Relaxed structures from a DFT study of interstitial H in amorphous InGaZnO4 of low density (5.53 g/cm³)

They can include metastable forms and reference structures, such as a clean host or a free molecule. Learned potentials proposed many of the starting structures, and made any amorphous part.

A periodic cell (Ga24HIn24O96Zn24, charge +1), relaxed in r2SCAN:
169
Lattice="13.1141 0 0 0 13.1141 0 0 0 13.1141" pbc="T T T"
In 5.534 0.918 0.017
Zn 6.389 7.498 0.021
Ga 7.126 3.488 0.053
O 5.345 3.095 0.297
In 9.343 6.327 0.374
O 11.86 9.687 0.438
O 12.057 0.298 0.499
O 7.702 1.728 0.5
O 11.393 5.993 0.529
O 3.46 5.391 0.646
Zn 0.672 9.998 0.652
O 1.936 2.265 0.773
Zn 1.901 4.184 0.888
O 6.035 12.193 0.888
O 3.766 8.349 1.047
O 6.546 9.25 1.017
O 8.085 4.681 1.073
Ga 4.775 9.965 1.051
In 7.738 11.028 1.121
O 2.199 12.249 1.349
O 9.754 0.512 1.733
O 6.04 6.53 1.718
Ga 4.218 6.719 1.687
Ga 2.542 0.88 1.81
O 4.396 1.076 2.059
Zn 4.64 3.118 2.1
O 9.291 7.55 2.143
In 10.769 9.103 2.131
Ga 11.558 0.629 2.224
Ga 8.321 1.537 2.244
O 9.46 10.65 2.181
Zn 12.248 5.764 2.286
O 0.796 4.63 2.484
O 1.261 9.719 2.46
O 12.316 7.678 2.604
O 4.254 10.781 2.653
O 11.731 2.399 2.801
Ga 2.425 11.102 2.792
Ga 7.576 4.524 2.917
In 7.278 7.763 2.948
In 5.436 12.601 2.979
O 8.843 3.073 3.166
Zn 0.474 2.721 3.27
O 6.027 3.704 3.329
O 3.289 6.582 3.296
O 6.975 11.202 3.274
O 7.101 0.843 3.428
O 1.68 1.269 3.358
O 3.306 3.711 3.485
Ga 2.188 5.139 3.619
Ga 0.146 8.872 3.647
O 12.307 12.782 3.552
Ga 10.537 3.331 3.829
Zn 9.862 6.556 3.785
O 11.153 5.077 3.86
O 8.002 5.965 3.919
O 5.487 8.289 3.928
O 11.7 9.874 3.99
Zn 8.772 10.899 3.979
O 8.032 9.085 4.5
O 2.005 11.568 4.497
Ga 4.394 7.098 4.685
Ga 11.534 11.563 4.673
In 6.039 10.074 4.763
In 0.905 0.187 4.966
In 4.736 3.664 5.037
Ga 6.821 1.275 5.166
O 9.818 11.92 5.181
O 4.97 1.613 5.348
O 1.632 5.487 5.323
O 0.484 8.219 5.31
O 4.979 11.847 5.283
O 0.237 2.179 5.352
O 10.401 7.22 5.544
O 5.075 5.661 5.619
O 10.392 3.163 5.693
O 3.413 8.062 5.88
Zn 8.863 8.315 6.041
Zn 3.118 11.602 6.014
O 7.153 2.842 6.115
Ga 1.784 7.208 6.08
O 12.588 12.126 6.104
Zn 1.273 3.682 6.151
In 11.003 5.287 6.298
O 7.421 0 6.385
Zn 11.952 8.18 6.396
Zn 3.57 1.302 6.675
O 3.066 3.242 6.748
O 2.123 0.115 6.869
In 11.914 2.094 6.871
O 6.065 9.867 6.915
O 12.636 4.123 7.029
In 9.159 12.173 7.162
In 8.842 2.899 7.272
Zn 4.377 8.928 7.342
O 9.145 9.856 7.274
In 5.821 12.047 7.328
O 7.643 7.315 7.358
In 5.877 6.041 7.468
Zn 5.989 2.221 7.641
O 3.604 10.667 7.648
O 9.4 4.858 7.667
O 11.87 6.661 7.742
O 12.028 9.541 7.697
Ga 12.509 11.302 7.724
O 10.048 1.291 7.764
O 1.592 6.989 7.851
O 4.942 0.674 8.111
Zn 0.294 5.551 8.128
O 5.318 4.058 8.168
In 7.482 9.46 8.428
O 12.69 1.134 8.531
O 10.826 11.88 8.476
Ga 8.644 6.24 8.56
O 4.681 7.411 8.582
O 7.439 11.616 8.741
In 3.31 3.769 8.842
Zn 10.486 9.832 8.811
O 0.783 11.435 8.92
O 7.414 2.635 8.966
In 1.455 0.431 9.098
Ga 2.567 10.813 9.132
Zn 2.771 7.444 9.223
O 1.441 4.525 9.269
O 7 5.746 9.381
Zn 11.664 7.388 9.514
O 9.658 7.261 9.64
In 10.986 0.574 9.668
O 2.912 1.933 9.744
Ga 6.339 4.097 9.924
Zn 4.437 0.536 10.133
O 2.419 9.234 10.083
O 3.036 12.284 10.068
O 7.045 8.659 10.244
Zn 5.823 7.218 10.252
O 9.274 9.975 10.318
O 8.961 0.456 10.625
Ga 7.612 1.68 10.561
O 4.585 4.364 10.63
O 11.978 9.032 10.632
Zn 8.229 11.713 10.561
Ga 1.092 5.378 10.862
O 12.635 6.255 10.857
Zn 0.619 9.732 10.862
O 2.57 6.554 10.982
Ga 8.704 8.124 11.021
O 6.134 0.744 11.058
O 0.674 0.858 11.141
O 7.405 3.418 11.345
O 11.387 12.221 11.326
O 10.865 1.908 11.402
H 11.724 2.22 11.712
In 2.223 2.077 11.813
Ga 3.819 5.418 11.931
O 4.887 7.063 11.909
In 10.64 10.295 11.935
O 1.892 4.185 12.014
O 7.847 6.795 12.109
In 3.09 8.445 12.14
O 0.963 11.223 12.191
Ga 12.988 12.714 12.193
O 3.652 0.605 12.252
Zn 2.888 11.929 12.326
O 10.004 8.215 12.403
In 12.181 7.602 12.483
O 1.023 8.46 12.548
O 3.971 10.347 12.532
O 8.888 11.581 12.525
In 9.99 0.359 12.689

A periodic cell (Ga24HIn24O96Zn24, charge +1), relaxed in HSE06:
169
Lattice="13.1141 0 0 0 13.1141 0 0 0 13.1141" pbc="T T T"
Ga 7.325 3.407 0.046
Zn 6.405 7.544 0.001
O 8.114 1.734 0.423
O 5.59 2.94 0.421
In 9.345 6.345 0.377
O 11.836 9.712 0.442
O 11.992 0.362 0.486
O 11.389 6.025 0.492
O 3.539 5.314 0.604
Zn 0.641 10.014 0.662
O 1.971 2.254 0.768
Zn 1.914 4.172 0.868
O 6.494 9.31 0.934
O 6.154 12.336 0.91
O 3.733 8.277 1.026
O 8.136 4.679 1.092
Ga 4.713 9.886 1.062
In 7.729 11.024 1.091
O 2.16 12.263 1.361
O 6.078 6.577 1.699
Ga 4.255 6.662 1.652
Ga 2.512 0.883 1.842
O 9.766 0.345 1.876
O 4.358 1.036 2.087
In 10.767 9.073 2.111
Ga 11.561 0.593 2.247
Zn 4.727 3.021 2.166
Zn 12.26 5.76 2.241
O 9.291 7.523 2.159
O 9.397 10.543 2.155
Ga 8.403 1.478 2.264
O 0.825 4.626 2.466
O 1.264 9.722 2.464
O 12.319 7.675 2.581
O 4.243 10.799 2.609
O 11.713 2.364 2.83
Ga 2.414 11.115 2.79
Ga 7.616 4.485 2.93
In 5.461 12.595 2.947
In 7.303 7.709 3.005
O 8.863 3.037 3.184
Zn 0.444 2.728 3.268
O 3.344 6.527 3.264
O 6.966 11.197 3.277
O 7.076 0.892 3.398
O 1.65 1.286 3.377
O 6.042 3.744 3.381
O 3.33 3.686 3.5
Ga 2.215 5.113 3.605
Ga 0.138 8.862 3.63
O 12.342 12.749 3.552
Ga 10.551 3.34 3.849
O 11.176 5.067 3.792
Zn 9.892 6.526 3.796
O 8.029 5.929 3.933
O 5.502 8.292 3.921
Zn 8.778 10.871 3.947
O 11.695 9.863 3.958
O 8.018 9.067 4.52
O 2.022 11.604 4.485
Ga 4.407 7.093 4.66
Ga 11.551 11.54 4.666
In 6.044 10.074 4.76
In 0.894 0.191 4.98
In 4.726 3.693 5.055
Ga 6.862 1.31 5.15
O 9.831 11.866 5.172
O 1.658 5.482 5.3
O 0.477 8.202 5.288
O 4.984 11.842 5.285
O 5.025 1.674 5.436
O 0.22 2.173 5.384
O 5.08 5.676 5.631
O 10.402 7.189 5.567
O 10.411 3.234 5.716
O 3.412 8.053 5.834
Zn 3.113 11.605 6.016
O 7.225 2.846 6.115
Zn 1.275 3.684 6.144
Ga 1.789 7.205 6.051
Zn 8.857 8.287 6.054
O 12.603 12.087 6.094
O 7.457 -0.001 6.341
In 10.996 5.295 6.364
Zn 11.971 8.176 6.41
Zn 3.56 1.31 6.696
O 3.061 3.246 6.765
O 2.12 0.118 6.866
In 11.926 2.134 6.915
O 6.039 9.882 6.911
O 12.652 4.146 7.046
In 9.148 12.116 7.13
In 8.859 2.93 7.307
Zn 4.35 8.922 7.313
O 9.122 9.833 7.287
In 5.854 12.081 7.283
O 7.615 7.299 7.369
In 5.851 6.045 7.486
Zn 5.983 2.247 7.596
O 3.518 10.611 7.623
O 9.405 4.873 7.73
O 11.993 9.552 7.697
Ga 12.483 11.305 7.725
O 10.088 1.372 7.792
O 11.883 6.67 7.758
O 1.607 7.008 7.82
O 4.961 0.668 8.1
Zn 0.32 5.574 8.13
O 5.294 4.075 8.177
In 7.447 9.471 8.41
O 10.794 11.903 8.446
O 12.682 1.117 8.543
Ga 8.615 6.253 8.589
O 4.66 7.418 8.575
O 7.439 11.616 8.7
Zn 10.465 9.847 8.827
In 3.304 3.75 8.852
O 0.746 11.425 8.932
O 7.379 2.651 8.955
In 1.429 0.414 9.112
Ga 2.529 10.799 9.117
Zn 2.743 7.451 9.232
O 1.479 4.571 9.276
O 6.975 5.749 9.395
Zn 11.649 7.389 9.526
O 9.642 7.287 9.639
In 10.962 0.586 9.674
O 2.881 1.929 9.744
Ga 6.335 4.095 9.93
O 3.007 12.277 10.03
Zn 4.41 0.521 10.099
O 2.385 9.235 10.095
Zn 5.821 7.258 10.23
O 7.057 8.679 10.226
O 9.267 10 10.343
Ga 7.594 1.675 10.527
Zn 8.245 11.728 10.54
O 8.936 0.462 10.583
O 11.949 9.051 10.639
O 4.589 4.337 10.656
Ga 1.079 5.371 10.879
O 12.643 6.277 10.852
Zn 0.58 9.781 10.867
O 6.107 0.763 11.04
O 2.562 6.55 11.006
Ga 8.713 8.155 11.025
O 0.649 0.858 11.142
O 7.427 3.405 11.327
O 11.351 12.242 11.312
O 10.822 1.918 11.397
H 11.666 2.249 11.716
In 2.175 2.069 11.808
Ga 3.866 5.469 11.901
O 4.889 7.104 11.887
O 1.789 4.149 12.024
In 10.619 10.341 11.959
O 7.867 6.823 12.112
In 3.041 8.452 12.134
O 3.614 0.595 12.222
O 0.904 11.26 12.208
Ga 12.918 12.748 12.193
O 9.995 8.251 12.416
Zn 2.824 11.932 12.367
In 12.16 7.633 12.457
O 0.992 8.483 12.547
O 8.889 11.625 12.536
O 3.899 10.34 12.572
In 9.894 0.449 12.741
In 5.473 0.893 13.076

A periodic cell (Ga24HIn24O96Zn24, charge +1), relaxed in r2SCAN:
169
Lattice="13.1141 0 0 0 13.1141 0 0 0 13.1141" pbc="T T T"
Ga 7.221 3.542 0.182
O 5.445 3.115 0.333
O 11.848 9.789 0.404
O 11.949 0.422 0.479
O 11.494 6.015 0.506
In 9.452 6.317 0.465
O 7.804 1.793 0.596
Zn 0.665 10.057 0.62
O 2.025 2.273 0.738
O 3.528 5.329 0.661
Zn 1.915 4.184 0.876
O 6.548 9.242 0.929
O 6.108 12.29 0.872
O 3.77 8.29 1.031
Ga 4.761 9.893 1.039
In 7.717 11.017 1.064
O 8.207 4.699 1.223
O 2.246 12.301 1.309
O 6.116 6.532 1.701
Ga 4.29 6.677 1.667
Ga 2.585 0.917 1.827
O 9.732 0.483 1.885
O 4.432 1.102 2.062
Zn 4.683 3.129 2.122
In 10.784 9.146 2.086
O 9.449 10.676 2.107
O 9.334 7.57 2.182
Ga 11.556 0.678 2.261
Zn 12.311 5.809 2.285
Ga 8.318 1.545 2.385
O 1.271 9.771 2.422
O 0.836 4.638 2.477
O 12.347 7.726 2.556
O 4.279 10.78 2.607
Ga 2.456 11.136 2.742
O 11.745 2.448 2.814
In 5.457 12.604 2.942
Ga 7.626 4.533 3.034
In 7.321 7.758 2.974
O 6.981 11.184 3.22
O 1.662 1.284 3.338
Zn 0.486 2.752 3.293
O 8.858 3.069 3.303
O 3.364 6.543 3.277
O 6.053 3.727 3.371
O 7.101 0.809 3.535
O 3.332 3.678 3.508
Ga 2.242 5.125 3.609
Ga 0.162 8.916 3.609
O 12.322 12.816 3.564
O 11.191 5.143 3.845
Zn 9.891 6.616 3.844
Ga 10.579 3.393 3.855
O 5.517 8.29 3.895
O 11.701 9.901 3.94
Zn 8.789 10.954 3.929
O 8.033 5.997 4.006
O 2.056 11.615 4.444
O 8.083 9.123 4.485
Ga 4.45 7.082 4.669
In 6.065 10.088 4.742
Ga 11.553 11.572 4.67
In 0.928 0.193 4.969
In 4.752 3.62 5.073
O 9.838 11.93 5.182
Ga 6.75 1.101 5.298
O 1.642 5.492 5.296
O 0.499 8.247 5.27
O 4.998 11.848 5.285
O 4.941 1.57 5.373
O 0.266 2.178 5.376
O 5.108 5.642 5.622
O 10.38 7.277 5.601
O 10.462 3.26 5.711
O 3.414 8.048 5.813
Ga 1.79 7.212 6.038
Zn 3.139 11.625 5.976
Zn 8.853 8.43 6.09
O 12.706 11.985 6.064
O 7.173 2.686 6.203
Zn 1.316 3.696 6.154
In 11.043 5.319 6.32
Zn 11.986 8.17 6.36
O 7.338 12.927 6.506
O 3.101 3.247 6.749
Zn 3.593 1.291 6.755
O 6.025 9.727 6.816
O 2.127 0.11 6.891
In 11.985 2.135 6.931
O 12.701 4.144 7.049
In 8.896 2.946 7.244
In 9.215 12.283 7.183
Zn 4.332 8.888 7.29
O 7.671 7.337 7.38
O 8.945 10.005 7.372
In 5.911 6.009 7.467
In 5.699 11.897 7.46
O 10.115 1.326 7.636
O 3.616 10.666 7.616
O 9.42 4.888 7.66
O 11.929 6.663 7.722
O 11.984 9.455 7.735
Ga 12.595 11.187 7.697
Zn 6.08 2.168 7.779
O 1.616 7.046 7.818
Zn 0.351 5.579 8.137
O 4.971 0.671 8.17
O 5.372 4.011 8.173
O 10.958 11.82 8.368
In 7.287 9.339 8.466
O 12.643 1.121 8.624
Ga 8.67 6.255 8.574
O 4.698 7.391 8.565
In 3.358 3.748 8.843
Zn 10.393 9.888 8.755
O 0.827 11.36 8.94
In 1.433 0.408 9.138
O 7.524 2.698 9.123
Ga 2.646 10.81 9.149
Zn 2.781 7.447 9.218
O 6.485 11.121 9.24
O 1.52 4.577 9.263
O 7.014 5.719 9.344
O 8.663 12.906 9.323
Zn 11.736 7.496 9.451
In 10.844 0.433 9.602
O 2.911 1.922 9.722
O 9.745 7.196 9.664
Ga 6.384 4.055 9.955
O 2.454 9.232 10.088
O 3.059 12.293 10.08
Zn 4.533 0.519 10.167
Zn 5.787 7.152 10.24
Ga 7.96 1.257 10.255
O 7.12 8.472 10.323
O 9.264 9.917 10.326
Zn 7.951 11.457 10.491
O 4.614 4.299 10.636
O 11.999 9.079 10.657
O 12.703 6.319 10.805
Zn 0.635 9.833 10.835
Ga 1.132 5.4 10.861
O 6.338 0.954 11.047
O 2.628 6.563 10.991
Ga 8.791 8.046 11.031
O 9.613 1.508 11.115
O 0.718 0.879 11.174
O 11.336 12.316 11.339
O 7.438 4.182 11.56
H 7.662 5.171 11.678
In 2.291 2.086 11.787
Ga 3.855 5.375 11.938
O 4.943 6.999 11.934
In 10.62 10.349 11.893
O 1.943 4.206 12.004
O 7.969 6.64 12.143
In 3.091 8.434 12.129
O 3.796 0.631 12.163
O 0.935 11.309 12.193
Ga 12.941 12.8 12.209
Zn 2.911 11.972 12.323
In 12.211 7.649 12.437
O 8.785 11.66 12.408
O 10.012 8.235 12.454
O 1.032 8.518 12.534
O 3.935 10.343 12.556
In 9.859 0.376 12.845
In 5.646 0.987 13.098
Zn 6.473 7.461 13.097

A periodic cell (Ga24HIn24O96Zn24, charge +1), relaxed in HSE06:
169
Lattice="13.1141 0 0 0 13.1141 0 0 0 13.1141" pbc="T T T"
Ga 7.301 3.513 0.185
O 5.542 3.051 0.388
O 11.822 9.795 0.407
O 11.904 0.444 0.453
O 11.471 6.033 0.493
In 9.437 6.33 0.477
O 7.945 1.791 0.575
O 3.569 5.316 0.642
Zn 0.636 10.064 0.627
O 2.046 2.268 0.731
O 6.502 9.311 0.819
Zn 1.947 4.177 0.866
O 6.182 12.367 0.886
O 3.753 8.274 1.016
Ga 4.725 9.881 1.016
In 7.711 11.011 1.04
O 8.222 4.699 1.245
O 2.219 12.312 1.311
Ga 4.309 6.674 1.65
O 6.136 6.597 1.7
Ga 2.574 0.917 1.837
O 9.737 0.423 1.917
O 4.413 1.074 2.087
In 10.772 9.134 2.077
O 9.409 10.623 2.094
Ga 11.553 0.667 2.249
Zn 4.738 3.067 2.168
O 9.328 7.557 2.202
Zn 12.316 5.805 2.259
Ga 8.346 1.51 2.394
O 1.262 9.778 2.429
O 0.862 4.643 2.461
O 12.333 7.728 2.547
O 4.267 10.802 2.564
Ga 2.446 11.145 2.735
O 11.734 2.43 2.82
In 5.474 12.593 2.915
In 7.34 7.701 3.048
Ga 7.655 4.497 3.056
O 6.965 11.167 3.223
O 1.645 1.298 3.339
Zn 0.471 2.76 3.271
O 8.875 3.038 3.31
O 3.399 6.523 3.263
O 6.064 3.747 3.411
O 7.091 0.816 3.531
O 3.349 3.676 3.52
O 12.327 12.809 3.546
Ga 2.261 5.122 3.596
Ga 0.146 8.914 3.6
O 11.205 5.128 3.799
Ga 10.589 3.395 3.864
Zn 9.925 6.595 3.855
O 5.538 8.286 3.92
O 11.694 9.907 3.914
Zn 8.786 10.935 3.913
O 8.067 5.958 4.028
O 2.07 11.646 4.431
O 8.082 9.108 4.503
Ga 4.453 7.08 4.666
Ga 11.554 11.574 4.651
In 6.074 10.087 4.753
In 0.924 0.2 4.961
In 4.74 3.638 5.089
O 9.839 11.911 5.172
Ga 6.763 1.104 5.299
O 1.659 5.49 5.278
O 0.489 8.231 5.253
O 5.003 11.833 5.309
O 4.971 1.609 5.421
O 0.254 2.173 5.39
O 5.107 5.65 5.639
O 10.392 7.248 5.625
O 10.471 3.3 5.724
O 3.408 8.045 5.794
Ga 1.789 7.209 6.017
Zn 3.134 11.636 5.979
O 12.708 11.982 6.039
Zn 1.318 3.694 6.14
Zn 8.859 8.411 6.104
O 7.22 2.663 6.221
In 11.035 5.32 6.376
Zn 12.006 8.159 6.387
O 7.346 12.911 6.49
Zn 3.593 1.301 6.771
O 3.097 3.255 6.765
O 6.02 9.718 6.816
O 2.125 0.122 6.877
In 11.996 2.151 6.949
O 12.708 4.151 7.055
In 9.215 12.278 7.162
In 8.915 2.953 7.261
Zn 4.318 8.893 7.274
O 7.658 7.317 7.387
O 8.942 9.996 7.378
In 5.706 11.901 7.449
In 5.888 6.014 7.484
O 10.132 1.348 7.632
O 3.599 10.66 7.619
O 9.423 4.88 7.707
O 11.937 6.66 7.748
O 11.976 9.476 7.724
Ga 12.587 11.2 7.675
Zn 6.084 2.182 7.772
O 1.622 7.05 7.795
Zn 0.372 5.582 8.134
O 4.985 0.668 8.168
O 5.359 4.019 8.184
O 10.949 11.84 8.337
In 7.283 9.344 8.451
O 12.637 1.131 8.636
Ga 8.646 6.25 8.592
O 4.679 7.396 8.561
Zn 10.394 9.907 8.756
In 3.357 3.736 8.853
O 0.817 11.383 8.912
In 1.417 0.41 9.144
O 7.511 2.708 9.137
Ga 2.619 10.812 9.139
Zn 2.758 7.452 9.221
O 6.496 11.122 9.214
O 1.551 4.607 9.27
O 6.992 5.722 9.35
O 8.664 12.917 9.302
Zn 11.715 7.453 9.489
In 10.836 0.431 9.594
O 2.893 1.921 9.721
O 9.729 7.186 9.673
Ga 6.381 4.061 9.968
O 2.421 9.238 10.085
O 3.033 12.293 10.07
Zn 4.521 0.505 10.153
Ga 7.962 1.258 10.243
Zn 5.78 7.184 10.231
O 7.137 8.475 10.297
O 9.272 9.925 10.335
Zn 7.965 11.463 10.471
O 4.616 4.294 10.65
O 11.983 9.066 10.667
O 12.703 6.304 10.832
Ga 1.131 5.391 10.875
Zn 0.613 9.832 10.854
O 6.35 0.933 11.043
O 2.616 6.57 11.006
Ga 8.795 8.054 11.035
O 9.613 1.499 11.098
O 0.719 0.879 11.18
O 11.333 12.307 11.307
O 7.444 4.193 11.572
H 7.662 5.175 11.692
In 2.281 2.079 11.787
Ga 3.868 5.402 11.923
O 4.936 7.023 11.921
In 10.612 10.364 11.898
O 1.937 4.192 12.001
O 3.794 0.633 12.148
In 3.054 8.436 12.13
O 7.971 6.654 12.155
O 0.896 11.322 12.199
Ga 12.906 12.812 12.194
Zn 2.873 11.981 12.321
In 12.192 7.655 12.436
O 8.796 11.678 12.411
O 10 8.246 12.461
O 1.006 8.52 12.544
O 3.875 10.34 12.554
In 9.812 0.414 12.861
In 5.642 0.982 13.062
Zn 6.474 7.506 13.083

A periodic cell (Ga24HIn24O96Zn24, charge +1), relaxed in r2SCAN:
169
Lattice="13.1141 0 0 0 13.1141 0 0 0 13.1141" pbc="T T T"
Ga 7.303 3.429 0.019
Zn 6.472 7.466 -0.001
O 5.523 3.018 0.345
In 9.428 6.309 0.392
O 11.843 9.853 0.406
O 11.94 0.417 0.501
O 11.485 6.027 0.473
O 7.889 1.681 0.575
Zn 0.655 10.081 0.642
O 1.946 2.26 0.735
O 3.549 5.269 0.68
Zn 1.893 4.18 0.875
O 6.067 12.257 0.893
O 6.527 9.235 0.998
O 8.194 4.646 1.081
O 3.758 8.25 1.079
Ga 4.734 9.865 1.088
In 7.703 11.017 1.077
O 2.09 12.31 1.383
Ga 2.596 0.888 1.716
O 6.143 6.501 1.709
Ga 4.318 6.631 1.676
O 9.741 0.427 1.97
In 10.772 9.146 2.047
O 4.39 1.083 2.091
Zn 4.747 3.067 2.115
O 9.334 7.564 2.134
O 9.417 10.653 2.129
Zn 12.298 5.821 2.247
Ga 11.551 0.658 2.28
Ga 8.324 1.52 2.388
O 0.852 4.622 2.507
O 1.265 9.766 2.454
O 12.328 7.731 2.554
O 4.236 10.79 2.626
O 11.691 2.441 2.82
Ga 2.422 11.142 2.777
Ga 7.582 4.581 2.885
In 7.331 7.789 2.947
In 5.436 12.588 2.955
O 8.806 3.098 3.237
O 6.009 3.818 3.337
O 3.44 6.429 3.304
O 6.976 11.197 3.256
O 1.842 1.478 3.397
Zn 0.348 2.828 3.373
O 7.046 0.844 3.505
O 3.311 3.556 3.62
Ga 0.132 8.911 3.617
O 12.402 12.873 3.603
H 2.534 2.175 3.661
Ga 2.268 5.069 3.654
Ga 10.505 3.437 3.816
O 11.187 5.152 3.78
Zn 9.891 6.63 3.811
O 8.042 5.989 3.92
O 5.519 8.284 3.894
O 11.697 9.938 3.91
Zn 8.798 10.958 3.955
O 8.087 9.118 4.494
O 2.086 11.738 4.453
Ga 4.48 7.065 4.692
Ga 11.567 11.595 4.67
In 6.078 10.069 4.766
In 0.919 0.219 5.067
In 4.873 3.627 5.12
O 9.854 11.965 5.183
Ga 6.705 1.103 5.273
O 4.883 1.548 5.324
O 1.639 5.5 5.312
O 0.485 8.26 5.284
O 4.998 11.832 5.302
O 0.28 2.216 5.363
O 10.37 7.284 5.58
O 10.434 3.315 5.674
O 5.136 5.644 5.674
O 3.42 8.038 5.813
Ga 1.785 7.226 6.05
Zn 3.144 11.623 6
O 7.084 2.738 6.119
Zn 8.833 8.423 6.114
O 12.72 11.955 6.078
Zn 1.33 3.743 6.237
In 11.011 5.344 6.332
Zn 11.966 8.186 6.367
O 7.332 12.973 6.492
Zn 3.588 1.321 6.776
O 3.104 3.26 6.794
O 6.02 9.712 6.835
O 2.117 0.135 6.919
In 11.958 2.177 6.927
O 12.688 4.165 7.051
In 8.845 2.954 7.177
In 9.213 12.357 7.202
Zn 4.337 8.863 7.315
O 7.673 7.33 7.417
O 8.928 10.037 7.354
In 5.71 11.904 7.438
O 10.113 1.345 7.544
In 5.923 6.009 7.529
O 3.587 10.638 7.612
O 9.405 4.889 7.667
O 11.914 6.678 7.722
Ga 12.572 11.184 7.725
Zn 6.081 2.137 7.776
O 1.605 7.065 7.832
O 11.947 9.455 7.762
O 4.944 0.662 8.144
O 5.382 4.001 8.211
Zn 0.33 5.607 8.169
O 10.95 11.848 8.377
In 7.299 9.386 8.499
O 12.629 1.15 8.612
Ga 8.68 6.252 8.617
O 4.686 7.375 8.605
Zn 10.342 9.934 8.768
O 7.563 2.662 8.938
In 3.375 3.759 8.887
O 0.826 11.383 8.941
In 1.415 0.424 9.148
Ga 2.628 10.799 9.146
Zn 2.774 7.446 9.243
O 6.489 11.178 9.216
O 1.518 4.583 9.265
O 8.684 13.059 9.349
O 7.037 5.703 9.408
Zn 11.72 7.563 9.43
In 10.817 0.468 9.62
O 2.933 1.909 9.738
O 9.735 7.261 9.666
Ga 6.429 4.028 9.972
Zn 4.583 0.452 10.149
O 2.441 9.236 10.111
O 3.072 12.277 10.087
Zn 5.815 7.121 10.294
O 7.08 8.5 10.32
O 9.203 9.988 10.329
Ga 7.979 1.519 10.389
Zn 7.897 11.666 10.497
O 4.631 4.337 10.662
O 11.994 9.117 10.655
O 12.699 6.346 10.77
Ga 1.111 5.4 10.867
Zn 0.631 9.844 10.863
O 6.411 0.671 11.017
O 2.603 6.561 11.019
Ga 8.759 8.103 11.043
O 0.718 0.876 11.178
O 9.708 1.556 11.162
O 7.464 3.346 11.332
O 11.345 12.319 11.335
In 2.291 2.086 11.78
In 10.59 10.389 11.886
O 1.91 4.199 12.014
Ga 3.849 5.39 11.951
O 4.911 7.022 11.969
O 7.946 6.738 12.142
O 3.771 0.617 12.216
In 3.072 8.422 12.165
O 0.948 11.324 12.198
Zn 2.911 11.945 12.224
Ga 12.926 12.801 12.216
In 12.191 7.672 12.408
O 10.032 8.281 12.441
O 8.776 11.696 12.444
O 1.015 8.528 12.564
O 3.895 10.329 12.615
In 9.829 0.408 12.889
In 5.698 0.922 13.031
